Relaxed point defects in PbMg39O40 (P-1)

Each is one defect in a periodic cell, named by the atoms that it adds and removes. Nearby atoms may have rearranged, and its site needn't be the most stable one. Unless it was free, the lattice is the bulk crystal's, which may come from another functional.

One O vacancy (Mg39O39Pb, charge +2), loosely relaxed in r2SCAN:
79
Lattice="3.7947 -1.8976 8.4844 9.4863 0.0001 -0.0001 0.0001 9.4876 0.0005" pbc="T T T"
O 4.74 9.484 0.001
Pb 9.498 0.012 0.373
Mg 4.743 -0.004 2.111
O 2.778 0.922 2.099
Mg 7.395 1.049 2.136
O 5.626 1.913 2.13
Mg 1.047 2.089 2.133
O 8.559 2.78 2.088
Mg 3.802 2.877 2.116
Mg 6.612 3.806 2.115
O 1.917 3.857 2.126
O 4.743 4.745 2.123
Mg 9.488 4.744 2.107
O 7.571 5.635 2.124
Mg 2.877 5.683 2.118
Mg 5.682 6.612 2.119
O 10.416 6.71 2.096
Mg 8.441 7.4 2.135
O 3.855 7.57 2.128
Mg 2.091 8.437 2.141
O 6.706 8.557 2.098
O 11.362 -0.936 4.206
O 4.735 -0.012 4.234
O 7.619 0.924 4.181
Mg 2.837 0.951 4.239
O 10.41 1.853 4.177
O 3.772 2.846 4.226
Mg 8.534 2.839 4.223
O 6.641 3.779 4.222
Mg 4.746 4.743 4.247
O 9.492 4.742 4.209
O 2.853 5.72 4.248
O 5.705 6.646 4.248
Mg 10.439 6.644 4.239
O 8.561 7.624 4.183
Mg 6.647 8.535 4.239
Mg 5.66 1.914 4.255
Mg 1.907 3.822 4.254
Mg 7.584 5.658 4.252
Mg 3.829 7.575 4.254
Mg 9.482 -0.002 4.408
O 5.696 1.903 6.336
Mg 3.79 2.848 6.341
O 8.54 2.837 6.332
Mg 6.648 3.79 6.337
O 11.373 3.78 6.334
Mg 9.488 4.733 6.336
O 7.61 5.688 6.334
O 6.648 -0.948 6.354
Mg 11.372 -0.939 6.374
Mg 4.756 0.023 6.356
O 9.471 0.004 6.384
O 12.324 0.943 6.352
Mg 7.575 0.963 6.355
Mg 10.429 1.907 6.352
O 4.742 4.747 6.36
Mg 12.321 5.669 6.354
Mg 5.723 6.624 6.355
O 10.439 6.651 6.355
Mg 8.535 7.577 6.36
O 3.795 7.592 6.479
Mg 11.35 3.756 8.449
Mg 6.696 -0.927 8.46
O 11.273 -0.896 8.47
Mg 9.445 0.033 8.467
O 4.802 0.115 8.463
O 7.593 0.959 8.478
Mg 12.311 1.005 8.454
Mg 5.723 1.942 8.451
O 10.428 1.904 8.477
O 3.792 2.846 8.479
Mg 8.539 2.846 8.466
O 6.654 3.787 8.473
Mg 4.77 4.681 8.454
O 9.482 4.733 8.474
O 12.276 5.582 8.462
Mg 7.633 5.653 8.45
O 5.808 6.581 8.462
Mg 10.374 6.616 8.458

One O vacancy (Mg39O39Pb, charge +1, atomic moments summing to 0.6 μB), loosely relaxed in r2SCAN:
79
Lattice="3.7947 -1.8976 8.4844 9.4863 0.0001 -0.0001 0.0001 9.4876 0.0005" pbc="T T T"
O 4.744 9.486 0.002
Pb 9.487 -0.002 0.369
Mg 4.745 0.002 2.112
O 2.811 0.939 2.102
Mg 7.429 1.03 2.149
O 5.641 1.919 2.131
Mg 1.03 2.054 2.149
O 8.547 2.808 2.101
Mg 3.803 2.871 2.124
O 1.917 3.843 2.13
Mg 6.616 3.805 2.122
O 4.743 4.744 2.12
Mg 9.488 4.742 2.112
O 7.572 5.641 2.131
Mg 2.869 5.68 2.123
Mg 5.686 6.614 2.122
O 0.941 6.679 2.102
O 3.846 7.569 2.136
Mg 2.056 8.458 2.15
O 6.68 8.546 2.1
Mg 8.459 7.429 2.15
O 1.889 -0.943 4.215
O 4.746 0.003 4.22
Mg 2.846 0.95 4.239
O 7.589 0.945 4.213
O 10.43 1.891 4.213
O 3.78 2.85 4.238
Mg 8.535 2.844 4.233
O 6.637 3.782 4.231
Mg 4.744 4.745 4.243
O 9.49 4.742 4.22
O 2.848 5.702 4.234
O 5.713 6.636 4.234
Mg 10.44 6.641 4.239
Mg 3.827 7.578 4.246
O 8.543 7.592 4.219
Mg 6.641 8.536 4.238
Mg 9.482 -0.001 4.322
Mg 5.661 1.911 4.252
Mg 1.908 3.82 4.253
Mg 7.584 5.661 4.253
Mg 4.751 0.014 6.348
O 9.467 0.008 6.347
Mg 7.578 0.96 6.35
O 5.697 1.911 6.333
Mg 10.427 1.9 6.348
O 8.538 2.842 6.34
Mg 6.648 3.795 6.343
O 11.372 3.777 6.334
Mg 9.491 4.733 6.342
O 7.61 5.683 6.336
O 3.797 7.593 6.298
O 6.642 -0.949 6.355
Mg 11.377 -0.945 6.359
O 12.328 0.943 6.356
Mg 3.791 2.847 6.353
O 4.744 4.748 6.361
Mg 12.326 5.679 6.353
Mg 5.711 6.632 6.352
O 10.438 6.645 6.356
Mg 8.536 7.582 6.361
Mg 6.693 -0.932 8.462
O 11.224 -0.861 8.476
Mg 9.439 0.035 8.458
O 4.83 0.156 8.473
O 7.603 0.961 8.479
Mg 12.315 1 8.462
Mg 5.725 1.943 8.454
O 10.423 1.912 8.478
O 3.794 2.844 8.483
Mg 8.537 2.846 8.468
Mg 11.349 3.748 8.454
O 6.653 3.779 8.478
Mg 4.761 4.69 8.462
O 9.472 4.73 8.479
O 12.246 5.531 8.475
Mg 7.637 5.654 8.458
O 5.854 6.555 8.474
Mg 10.384 6.622 8.461

One Mg vacancy (Mg38O40Pb, charge -2), loosely relaxed in r2SCAN:
79
Lattice="3.7947 -1.8976 8.4844 9.4863 0.0001 -0.0001 0.0001 9.4876 0.0005" pbc="T T T"
Mg 2.859 0.955 0.002
Mg 8.535 2.87 0.009
Mg 1.922 3.837 0.001
Mg 0.927 6.594 0.036
Mg 3.84 7.552 0.016
Mg 6.623 8.493 0.036
Mg 7.566 5.658 0.053
Pb 9.415 9.347 0.176
Mg 4.733 0.015 2.115
O 2.864 0.961 2.115
O 5.668 1.933 2.137
O 8.534 2.846 2.115
Mg 3.796 2.858 2.131
O 1.917 3.8 2.136
Mg 6.634 3.774 2.13
O 4.734 4.734 2.119
Mg 9.451 4.847 2.112
O 7.522 5.554 2.121
Mg 2.879 5.689 2.124
O 1.084 6.595 2.103
Mg 5.803 6.671 2.121
O 3.828 7.584 2.138
O 6.536 8.623 2.101
Mg 7.576 0.919 2.179
Mg 10.454 1.967 2.166
Mg 1.874 8.505 2.178
O 9.58 0.192 2.379
O 4.743 0.028 4.234
Mg 2.837 0.954 4.241
Mg 5.682 1.903 4.245
O 3.799 2.85 4.243
Mg 8.542 2.856 4.229
Mg 1.895 3.809 4.234
Mg 4.767 4.747 4.225
O 9.489 4.761 4.223
O 2.861 5.673 4.226
Mg 7.633 5.751 4.174
O 5.728 6.637 4.22
Mg 10.369 6.688 4.171
Mg 3.818 7.592 4.191
Mg 6.71 8.512 4.173
O 1.905 -0.946 4.254
Mg 9.448 -0.045 4.286
O 7.559 0.965 4.269
O 10.458 1.947 4.285
O 6.64 3.785 4.251
O 8.534 7.594 4.407
O 3.815 7.593 6.174
Mg 11.366 -0.949 6.339
Mg 4.753 0.004 6.341
O 5.694 1.916 6.346
Mg 6.654 3.805 6.345
O 11.364 3.759 6.307
O 4.767 4.742 6.342
Mg 9.498 4.752 6.342
Mg 2.826 5.66 6.284
Mg 5.727 6.63 6.33
O 6.622 -0.941 6.382
O 9.47 0.034 6.357
O 2.852 0.942 6.367
Mg 7.575 0.956 6.354
Mg 10.432 1.909 6.352
Mg 3.788 2.857 6.358
O 8.536 2.851 6.352
O 7.607 5.666 6.356
O 10.442 6.649 6.364
Mg 8.536 7.578 6.395
O 12.224 5.461 8.265
O 8.526 -1.886 8.471
O 11.2 -0.834 8.471
Mg 9.443 0.032 8.479
O 4.836 0.17 8.474
O 7.608 0.96 8.48
O 10.419 1.915 8.46
O 3.798 2.833 8.476
Mg 8.545 2.849 8.484
O 6.667 3.76 8.465
O 9.463 4.729 8.481
O 5.883 6.541 8.474

One Mg vacancy (Mg38O40Pb, charge -1, atomic moments summing to 0.9 μB), relaxed in r2SCAN:
79
Lattice="3.7947 -1.8976 8.4844 9.4863 0.0001 -0.0001 0.0001 9.4876 0.0005" pbc="T T T"
Mg 2.881 0.967 0.002
Mg 5.653 1.926 0
Mg 8.524 2.897 0.009
Mg 1.92 3.827 0.001
Mg 0.95 6.575 0.036
Mg 3.832 7.553 0.014
Mg 6.593 8.497 0.037
Mg 7.573 5.674 0.057
Pb 9.43 9.375 0.126
Mg 4.729 0.012 2.124
O 2.857 0.957 2.115
O 5.672 1.927 2.131
O 8.534 2.837 2.113
Mg 3.799 2.858 2.131
O 1.914 3.796 2.126
Mg 6.632 3.78 2.132
O 4.734 4.735 2.118
Mg 9.454 4.847 2.118
O 7.526 5.56 2.115
Mg 2.882 5.686 2.127
O 1.088 6.597 2.098
Mg 5.798 6.671 2.122
O 3.82 7.589 2.126
O 6.536 8.627 2.098
Mg 7.548 0.932 2.186
Mg 0.972 1.978 2.173
Mg 1.903 8.489 2.183
O 9.579 0.173 2.295
O 1.903 -0.946 4.247
O 4.734 0.018 4.243
Mg 2.838 0.956 4.243
Mg 5.684 1.9 4.249
O 3.796 2.848 4.246
Mg 8.538 2.86 4.233
Mg 1.896 3.812 4.232
Mg 4.77 4.744 4.225
O 9.491 4.758 4.227
O 2.868 5.682 4.233
Mg 7.631 5.751 4.17
O 5.717 6.643 4.227
Mg 10.369 6.68 4.169
Mg 3.819 7.588 4.196
Mg 6.707 8.511 4.173
Mg 9.449 -0.047 4.269
O 7.575 0.956 4.258
O 10.448 1.929 4.268
O 6.639 3.78 4.253
O 8.538 7.598 4.397
O 3.807 7.595 6.247
Mg 11.349 -0.943 6.323
Mg 4.76 0.016 6.328
Mg 6.654 3.802 6.346
O 11.372 3.773 6.328
O 4.763 4.745 6.35
Mg 9.49 4.752 6.344
Mg 2.82 5.655 6.276
Mg 5.741 6.623 6.314
O 6.62 -0.944 6.387
O 9.48 0.024 6.372
O 2.849 0.94 6.371
Mg 7.584 0.952 6.352
O 5.692 1.905 6.358
Mg 10.429 1.91 6.353
O 8.537 2.849 6.354
Mg 3.79 2.855 6.358
O 7.6 5.674 6.371
O 10.443 6.648 6.372
Mg 8.536 7.58 6.388
O 12.264 5.535 8.285
O 8.521 -1.888 8.473
O 11.258 -0.875 8.476
O 4.795 0.102 8.476
O 7.595 0.957 8.481
O 10.422 1.898 8.464
O 3.799 2.84 8.477
Mg 8.548 2.849 8.484
O 6.665 3.771 8.465
O 9.48 4.734 8.482
O 5.82 6.576 8.482

One interstitial O atom (Mg39O41Pb, charge -2), loosely relaxed in r2SCAN:
81
Lattice="3.7947 -1.8976 8.4844 9.4863 0.0001 -0.0001 0.0001 9.4876 0.0005" pbc="T T T"
O 4.73 0.001 0.009
Mg 2.82 0.93 0.021
O 1.062 2.124 0.028
O 3.811 2.857 0.015
Mg 1.918 3.843 0.013
O 6.589 3.872 0.021
Mg 4.725 4.737 0.015
O 9.482 4.704 0.031
O 2.842 5.638 0.02
O 5.649 6.615 0.016
O 2.092 8.385 0.006
Mg 3.817 7.527 0.051
Pb 9.347 9.447 0.091
O 7.682 8.912 1.308
O 2.889 0.979 2.13
O 5.674 1.914 2.147
Mg 3.789 2.849 2.143
O 8.517 2.848 2.143
Mg 6.617 3.782 2.139
O 4.711 4.709 2.145
Mg 9.448 4.732 2.135
O 10.345 6.619 2.146
O 3.621 7.482 2.139
Mg 4.681 0.023 2.166
Mg 7.536 1.018 2.241
Mg 0.986 1.941 2.156
O 1.886 3.811 2.165
O 7.542 5.649 2.158
Mg 2.781 5.666 2.159
Mg 5.604 6.543 2.194
Mg 1.891 8.513 2.168
Mg 8.442 7.499 2.25
O 9.762 0.131 2.424
O 6.011 8.294 2.631
O 3.775 2.866 4.248
O 9.446 4.737 4.25
O 2.789 5.634 4.235
Mg 3.854 7.606 4.165
Mg 9.471 0.009 4.307
Mg 2.813 0.966 4.273
O 7.548 0.954 4.29
Mg 5.647 1.887 4.285
O 10.429 1.954 4.301
Mg 8.527 2.838 4.271
O 6.638 3.746 4.251
Mg 11.356 3.786 4.261
Mg 4.719 4.699 4.281
Mg 7.54 5.656 4.29
Mg 10.418 6.641 4.265
O 8.495 7.563 4.301
O 11.369 8.521 4.28
Mg 6.564 -0.971 4.377
O 4.64 0.113 4.372
O 5.665 6.457 4.38
O 3.765 7.557 6.112
Mg 11.375 -0.923 6.301
O 9.394 0.026 6.323
O 12.322 1.02 6.349
O 11.322 3.754 6.317
Mg 2.839 5.652 6.291
O 6.6 -0.966 6.413
Mg 4.692 0.015 6.4
Mg 7.552 0.958 6.383
O 5.699 1.918 6.377
Mg 10.415 1.896 6.379
O 8.511 2.843 6.38
Mg 3.773 2.851 6.381
Mg 6.633 3.78 6.37
O 4.768 4.666 6.354
Mg 9.469 4.717 6.356
O 7.609 5.649 6.381
Mg 5.653 6.581 6.404
O 10.398 6.627 6.363
Mg 8.504 7.576 6.386
O 11.225 -0.59 8.222
O 12.376 5.339 8.224
Mg 10.319 6.586 8.422
Mg 9.436 0.032 8.473
Mg 12.325 1.009 8.466
Mg 11.344 3.753 8.476
Mg 4.738 4.685 8.476

One interstitial O atom (Mg39O41Pb, charge -1, atomic moments summing to 0.9 μB), loosely relaxed in r2SCAN:
81
Lattice="3.7947 -1.8976 8.4844 9.4863 0.0001 -0.0001 0.0001 9.4876 0.0005" pbc="T T T"
O 4.722 -0.001 0.012
Mg 2.841 0.945 0.016
O 1.036 2.049 0.012
O 3.797 2.856 0.013
Mg 1.909 3.815 0.013
O 6.586 3.868 0.019
Mg 4.715 4.743 0.011
O 9.487 4.685 0.026
O 2.83 5.65 0.02
O 5.644 6.627 0.018
Mg 3.795 7.541 0.042
O 2.039 8.436 0.007
Pb 9.318 9.436 0.128
O 7.64 8.889 1.364
O 2.886 0.976 2.132
O 5.674 1.912 2.143
Mg 3.789 2.852 2.145
O 8.525 2.854 2.137
Mg 6.615 3.794 2.138
O 4.71 4.718 2.146
Mg 9.459 4.721 2.137
O 10.379 6.612 2.146
Mg 4.668 0.025 2.164
Mg 7.546 1.065 2.232
Mg 0.989 1.931 2.177
O 1.885 3.799 2.159
Mg 2.793 5.667 2.158
O 7.548 5.66 2.155
Mg 5.602 6.549 2.177
O 3.659 7.513 2.152
Mg 8.514 7.466 2.236
Mg 1.903 8.518 2.19
O 9.759 0.113 2.415
O 6.104 8.333 2.537
Mg 3.803 7.582 4.213
Mg 9.469 0.01 4.304
O 4.658 0.064 4.336
Mg 2.815 0.961 4.271
O 7.546 0.953 4.276
Mg 5.648 1.89 4.275
O 10.428 1.949 4.301
Mg 8.528 2.846 4.271
O 3.778 2.857 4.251
O 6.634 3.761 4.251
Mg 11.359 3.786 4.264
Mg 4.722 4.706 4.278
O 9.45 4.74 4.254
O 2.802 5.65 4.252
Mg 7.543 5.661 4.282
O 5.652 6.516 4.341
Mg 10.418 6.632 4.273
O 8.497 7.563 4.286
O 11.382 8.509 4.297
Mg 6.573 -0.969 4.358
O 3.782 7.565 6.2
Mg 11.351 -0.909 6.319
O 9.399 0.023 6.324
O 2.84 1.003 6.344
O 11.327 3.755 6.325
Mg 2.831 5.628 6.314
O 6.604 -0.967 6.4
Mg 4.705 0.018 6.379
Mg 7.554 0.957 6.376
O 5.688 1.904 6.372
Mg 10.411 1.899 6.375
Mg 3.773 2.845 6.376
O 8.505 2.846 6.376
Mg 6.627 3.776 6.369
O 4.764 4.681 6.353
Mg 9.463 4.717 6.361
O 7.593 5.662 6.381
Mg 5.67 6.585 6.384
O 10.401 6.63 6.365
Mg 8.501 7.584 6.378
O 11.218 -0.615 8.256
O 12.379 5.343 8.262
Mg 10.306 6.592 8.403
Mg 9.429 0.044 8.471
Mg 12.306 1.007 8.46
Mg 11.339 3.75 8.477
Mg 4.74 4.663 8.475

One interstitial Mg atom (Mg40O40Pb, charge +1, atomic moments summing to 0.6 μB), loosely relaxed in r2SCAN:
81
Lattice="3.7947 -1.8976 8.4844 9.4863 0.0001 -0.0001 0.0001 9.4876 0.0005" pbc="T T T"
Mg 2.874 0.937 0.002
O 7.423 1.029 0.021
O 1.009 2.075 0.032
O 3.813 2.826 0.005
Mg 8.53 2.854 0.01
Mg 1.962 3.797 0.007
O 9.503 4.873 0.066
Pb 9.447 9.299 0.137
Mg 8.952 6.499 1.145
Mg 4.725 0.013 2.12
O 2.841 0.905 2.109
O 5.661 1.935 2.139
Mg 3.814 2.829 2.132
O 8.529 2.868 2.124
Mg 6.632 3.82 2.119
O 4.769 4.734 2.118
Mg 2.925 5.645 2.136
O 7.577 5.659 2.132
O 1.097 6.501 2.136
Mg 5.712 6.643 2.118
O 3.832 7.565 2.13
Mg 7.5 1.112 2.158
Mg 1.007 1.898 2.164
O 1.957 3.746 2.152
Mg 1.954 8.471 2.158
O 6.56 8.623 2.152
Mg 9.613 4.517 2.251
O 9.453 0.253 2.473
Mg 8.353 8.21 2.615
O 3.816 2.832 4.24
Mg 1.949 3.755 4.25
O 6.663 3.786 4.22
Mg 4.779 4.734 4.22
O 9.498 4.728 4.229
O 2.872 5.649 4.211
Mg 7.603 5.693 4.23
O 5.728 6.649 4.213
Mg 10.447 6.633 4.237
Mg 3.798 7.576 4.193
O 11.375 8.53 4.24
O 4.715 0.022 4.255
Mg 2.862 0.936 4.252
O 7.531 0.955 4.292
Mg 5.666 1.908 4.26
O 10.475 1.925 4.284
Mg 8.541 2.818 4.26
Mg 6.514 -0.896 4.362
Mg 9.547 0.096 4.408
O 8.514 7.615 4.374
Mg 2.825 5.658 6.223
O 3.799 7.558 6.173
Mg 10.432 1.86 6.332
Mg 3.804 2.839 6.333
O 8.553 2.822 6.343
O 11.357 3.707 6.253
Mg 6.719 3.753 6.275
O 4.796 4.729 6.301
Mg 9.471 4.751 6.288
O 7.613 5.66 6.323
Mg 5.738 6.634 6.292
O 10.407 6.652 6.307
Mg 11.38 -0.972 6.356
O 6.604 -0.947 6.401
Mg 4.716 0.009 6.395
O 9.474 0.013 6.385
Mg 7.566 0.947 6.384
O 12.338 0.938 6.398
O 5.686 1.918 6.373
Mg 8.535 7.585 6.388
O 12.013 5.415 8.121
Mg 11.128 3.673 8.205
Mg 5.13 4.685 8.228
O 5.945 6.5 8.437
Mg 10.378 6.624 8.438
Mg 9.442 0.011 8.477
O 10.414 1.88 8.462
Mg 8.528 2.798 8.474
O 6.743 3.71 8.455
O 9.44 4.701 8.458
Mg 7.704 5.659 8.476
O 8.549 7.581 8.476

One interstitial Pb atom (Mg39O40Pb2, charge +4), loosely relaxed in r2SCAN:
81
Lattice="3.7947 -1.8976 8.4844 9.4863 0.0001 -0.0001 0.0001 9.4876 0.0005" pbc="T T T"
Mg 2.957 0.908 0.015
Mg 5.74 1.909 0.02
O 3.808 2.817 0.038
Mg 4.767 4.755 0.027
O 2.846 5.749 0.038
Mg 0.95 6.639 0.008
Mg 3.894 7.594 0.032
O 8.596 2.791 1.781
Mg 1.136 1.888 2.026
Mg 6.626 3.826 2.044
Mg 9.576 4.901 1.957
Mg 4.773 -0.054 2.053
O 2.905 0.919 2.071
Mg 7.548 0.937 2.124
O 5.722 1.899 2.062
Mg 3.795 2.887 2.067
O 1.89 3.814 2.102
O 4.762 4.752 2.088
Mg 2.892 5.733 2.103
O 7.639 5.662 2.111
Mg 5.731 6.634 2.098
O 0.977 6.72 2.066
O 3.842 7.594 2.087
O 6.682 8.539 2.083
O 9.515 0.041 2.151
Mg 8.529 7.56 2.177
Mg 1.99 8.513 2.158
Pb 8.944 3.029 3.883
Mg 5.388 1.806 3.973
O 4.73 -0.032 4.195
Mg 2.889 0.879 4.225
O 10.663 1.761 4.205
O 3.785 2.864 4.194
Mg 2.076 3.889 4.22
Mg 4.753 4.799 4.205
O 9.665 5.014 4.214
O 2.924 5.735 4.209
Mg 7.616 5.754 4.225
O 5.731 6.664 4.215
Mg 10.519 6.735 4.216
Mg 3.844 7.584 4.165
O 8.566 7.622 4.236
O 1.942 8.528 4.222
Mg 6.648 8.502 4.218
Mg 9.516 -0.038 4.274
O 7.476 0.819 4.285
O 6.474 3.845 4.294
Mg 7.144 2.383 5.295
Mg 11.382 -0.929 6.29
Mg 4.807 0.05 6.281
O 2.904 0.935 6.341
Mg 3.81 2.879 6.319
O 11.389 3.796 6.312
Mg 2.832 5.675 6.287
Mg 5.743 6.689 6.275
Mg 8.611 7.526 6.338
O 3.829 7.615 6.3
O 6.654 -0.999 6.389
O 9.545 -0.023 6.367
O 5.689 1.917 6.369
Mg 10.481 1.893 6.36
O 4.716 4.838 6.391
Mg 9.537 4.778 6.377
O 7.633 5.726 6.359
O 10.499 6.66 6.37
O 8.493 2.822 6.53
Mg 7.722 0.618 6.599
Mg 6.533 4.137 6.592
Mg 12.348 1.06 8.349
O 11.37 -0.955 8.436
O 4.846 0.023 8.425
O 10.452 1.898 8.441
O 3.83 2.899 8.413
Mg 11.369 3.767 8.446
Pb 3.812 -1.878 8.462
Mg 5.744 1.958 8.454
O 9.531 4.745 8.472
O 12.332 5.672 8.481
O 5.751 6.637 8.473
Mg 10.405 6.612 8.462
O 8.584 7.583 8.458

One interstitial Pb atom (Mg39O40Pb2, charge +2), loosely relaxed in r2SCAN:
81
Lattice="3.7947 -1.8976 8.4844 9.4863 0.0001 -0.0001 0.0001 9.4876 0.0005" pbc="T T T"
Pb 0.022 0.004 0.034
O 2.876 5.7 0
Pb 2.289 8.649 1.753
Mg 8.249 7.357 1.869
Mg 4.944 0.093 2.101
O 3.008 1.193 2.089
O 5.748 1.945 2.102
Mg 3.872 2.932 2.102
O 8.564 2.885 2.095
O 1.928 3.842 2.12
Mg 6.659 3.785 2.095
O 4.774 4.729 2.098
Mg 9.488 4.705 2.096
Mg 2.904 5.63 2.105
O 7.545 5.601 2.09
Mg 5.729 6.536 2.098
O 4.043 7.477 2.099
O 6.695 8.549 2.059
Mg 7.574 1.046 2.161
Mg 0.985 2.01 2.165
O 10.248 6.561 2.159
O 9.328 0.251 2.532
Mg 9.971 8.147 3.222
Mg 6.672 -0.922 4.207
O 4.76 0.01 4.172
Mg 5.692 1.956 4.237
O 3.84 2.861 4.235
Mg 8.51 2.95 4.229
Mg 1.975 3.749 4.226
O 6.657 3.823 4.216
Mg 4.79 4.732 4.223
O 9.525 4.695 4.235
O 2.907 5.662 4.214
Mg 7.625 5.668 4.21
O 5.751 6.637 4.187
Mg 3.866 7.577 4.217
O 8.525 7.55 4.235
Mg 2.9 0.983 4.261
O 7.501 1.059 4.3
O 10.508 1.978 4.286
O 11.399 8.484 4.395
Mg 9.332 0.456 4.494
Mg 10.569 6.315 4.464
O 7.708 5.653 6.248
Mg 5.782 6.633 6.193
O 3.846 7.586 6.219
O 6.679 -0.897 6.29
Mg 4.786 0.05 6.29
O 5.699 1.944 6.344
Mg 3.835 2.843 6.334
O 8.563 2.849 6.341
Mg 6.663 3.808 6.314
O 11.421 3.777 6.315
O 4.775 4.735 6.317
Mg 9.524 4.668 6.347
Mg 2.916 5.624 6.349
Mg 8.562 7.598 6.317
Mg 11.372 -0.919 6.361
O 9.471 0.046 6.378
O 2.885 0.946 6.356
Mg 7.541 1.041 6.374
Mg 10.496 1.939 6.388
O 10.476 6.611 6.394
O 6.026 6.504 8.092
Mg 6.769 -0.785 8.315
Mg 7.761 5.589 8.279
O 11.262 -0.856 8.447
O 7.642 1.015 8.441
Mg 11.375 3.691 8.393
Mg 4.774 4.657 8.384
O 9.529 4.696 8.438
O 12.241 5.466 8.403
Mg 10.391 6.633 8.425
O 8.553 -1.885 8.472
Mg 9.488 0.068 8.453
O 4.88 0.169 8.453
Mg 12.362 1.009 8.459
O 10.457 1.905 8.451
Mg 5.733 1.964 8.468
O 3.819 2.844 8.454
Mg 8.568 2.839 8.455

One interstitial Pb atom (Mg39O40Pb2, charge +1, atomic moments summing to 0.7 μB), loosely relaxed in r2SCAN:
81
Lattice="3.7947 -1.8976 8.4844 9.4863 0.0001 -0.0001 0.0001 9.4876 0.0005" pbc="T T T"
Pb 0.082 9.46 0.088
Pb 2.51 8.751 1.688
Mg 8.253 7.351 1.915
Mg 4.98 0.111 2.092
O 5.743 1.943 2.102
O 8.548 2.9 2.096
Mg 3.858 2.956 2.122
Mg 6.655 3.78 2.098
O 1.894 3.879 2.123
O 4.789 4.689 2.103
Mg 9.482 4.704 2.094
Mg 2.855 5.636 2.122
O 7.54 5.596 2.093
Mg 5.722 6.51 2.104
O 10.261 6.517 2.146
O 6.684 8.537 2.058
Mg 7.575 1.057 2.153
Mg 10.452 2.026 2.199
O 3.994 7.257 2.226
O 2.852 1.379 2.273
O 9.312 0.303 2.514
Mg 10.109 8.199 3.046
Mg 6.674 -0.923 4.196
O 4.764 0.01 4.167
Mg 5.682 1.951 4.249
Mg 8.518 2.928 4.247
Mg 1.959 3.758 4.241
O 6.66 3.811 4.22
Mg 4.777 4.728 4.228
O 9.509 4.7 4.242
Mg 7.634 5.657 4.205
O 5.79 6.627 4.199
Mg 3.838 7.564 4.216
O 8.616 7.59 4.159
Mg 2.87 1.002 4.268
O 7.502 1.046 4.307
O 10.449 1.995 4.332
O 3.844 2.882 4.279
O 2.873 5.643 4.253
O 11.39 -0.97 4.395
Mg 10.526 6.366 4.422
Mg 9.345 0.375 4.472
O 7.726 5.667 6.225
Mg 5.764 6.628 6.177
O 3.847 7.587 6.21
O 6.693 -0.907 6.277
Mg 4.776 0.036 6.287
O 5.7 1.931 6.347
Mg 3.83 2.847 6.344
Mg 6.65 3.807 6.317
O 11.406 3.773 6.335
O 4.757 4.716 6.305
Mg 9.53 4.674 6.341
Mg 2.905 5.63 6.347
Mg 8.59 7.603 6.292
Mg 11.397 -0.927 6.368
O 9.473 0.053 6.374
O 2.881 0.949 6.36
Mg 7.549 1.045 6.366
Mg 10.478 1.934 6.385
O 8.547 2.859 6.357
O 10.485 6.612 6.377
O 5.942 6.392 8.036
Mg 7.741 5.591 8.249
Mg 6.788 -0.774 8.292
O 8.625 -1.857 8.38
Mg 9.501 0.067 8.438
O 4.884 0.164 8.432
O 7.646 1.008 8.442
O 10.453 1.905 8.449
O 3.81 2.84 8.448
Mg 11.373 3.693 8.4
Mg 4.783 4.664 8.408
O 9.515 4.701 8.441
O 12.225 5.473 8.425
Mg 10.415 6.633 8.416
O 11.281 -0.851 8.459
Mg 12.366 0.995 8.455
Mg 5.726 1.958 8.476
Mg 8.557 2.841 8.464
O 6.676 3.775 8.465

O in place of one Mg atom (Mg38O41Pb, charge +2), loosely relaxed in r2SCAN:
80
Lattice="3.7947 -1.8976 8.4844 9.4863 0.0001 -0.0001 0.0001 9.4876 0.0005" pbc="T T T"
O 4.745 -0.004 0.023
Mg 2.896 0.982 0.015
O 7.542 0.964 0
Mg 5.66 1.921 0.012
Mg 8.522 2.93 0.01
Mg 1.936 3.831 0
O 6.641 3.793 0.008
O 0.01 4.749 0
Mg 7.598 5.701 0
Mg 0.971 6.564 0.048
O 5.721 6.644 0.016
Mg 3.834 7.547 0.024
O 1.94 8.522 0.006
Pb 9.453 9.426 0.077
Mg 4.67 0.039 2.14
O 2.843 0.957 2.118
O 5.681 1.891 2.132
Mg 3.797 2.858 2.135
O 8.532 2.859 2.12
Mg 6.608 3.731 2.137
O 1.923 3.793 2.116
O 4.768 4.738 2.128
Mg 9.53 4.811 2.122
O 7.586 5.572 2.118
Mg 2.899 5.674 2.113
O 1.114 6.589 2.105
Mg 5.706 6.636 2.141
O 3.838 7.601 2.125
O 6.569 8.662 2.103
O 9.562 0.172 2.177
Mg 7.567 0.988 2.195
Mg 0.993 1.988 2.17
Mg 1.912 8.479 2.183
O 7.908 7.389 2.866
O 11.379 -0.945 4.239
Mg 9.523 0.078 4.234
O 7.591 0.919 4.249
Mg 8.548 2.862 4.248
Mg 1.912 3.797 4.241
Mg 4.747 4.727 4.248
O 9.481 4.776 4.23
O 2.882 5.688 4.246
Mg 10.506 6.609 4.157
Mg 3.803 7.583 4.207
O 8.573 7.606 4.168
Mg 6.544 -0.905 4.27
O 4.72 0.005 4.26
Mg 2.847 0.969 4.253
Mg 5.679 1.91 4.266
O 10.444 1.925 4.257
O 3.799 2.845 4.251
O 6.639 3.768 4.256
Mg 7.551 5.589 4.261
O 5.703 6.644 4.253
Mg 11.334 -0.928 6.302
Mg 4.742 0.046 6.342
O 9.467 -0.026 6.342
Mg 9.494 4.745 6.342
Mg 2.835 5.642 6.282
Mg 5.733 6.604 6.321
O 10.402 6.669 6.317
O 6.645 -0.967 6.364
O 12.322 0.941 6.381
Mg 7.598 0.958 6.359
O 5.696 1.888 6.375
Mg 10.439 1.921 6.363
O 8.55 2.848 6.357
Mg 3.8 2.855 6.363
Mg 6.648 3.777 6.379
O 11.382 3.795 6.353
O 4.766 4.747 6.37
O 7.606 5.706 6.356
O 3.796 7.6 6.351
Mg 8.525 7.58 6.463
O 12.296 5.66 8.314
O 4.751 0.016 8.474
O 7.595 0.947 8.482
Mg 8.56 2.847 8.48
O 6.684 3.791 8.468
Mg 10.389 6.599 8.474
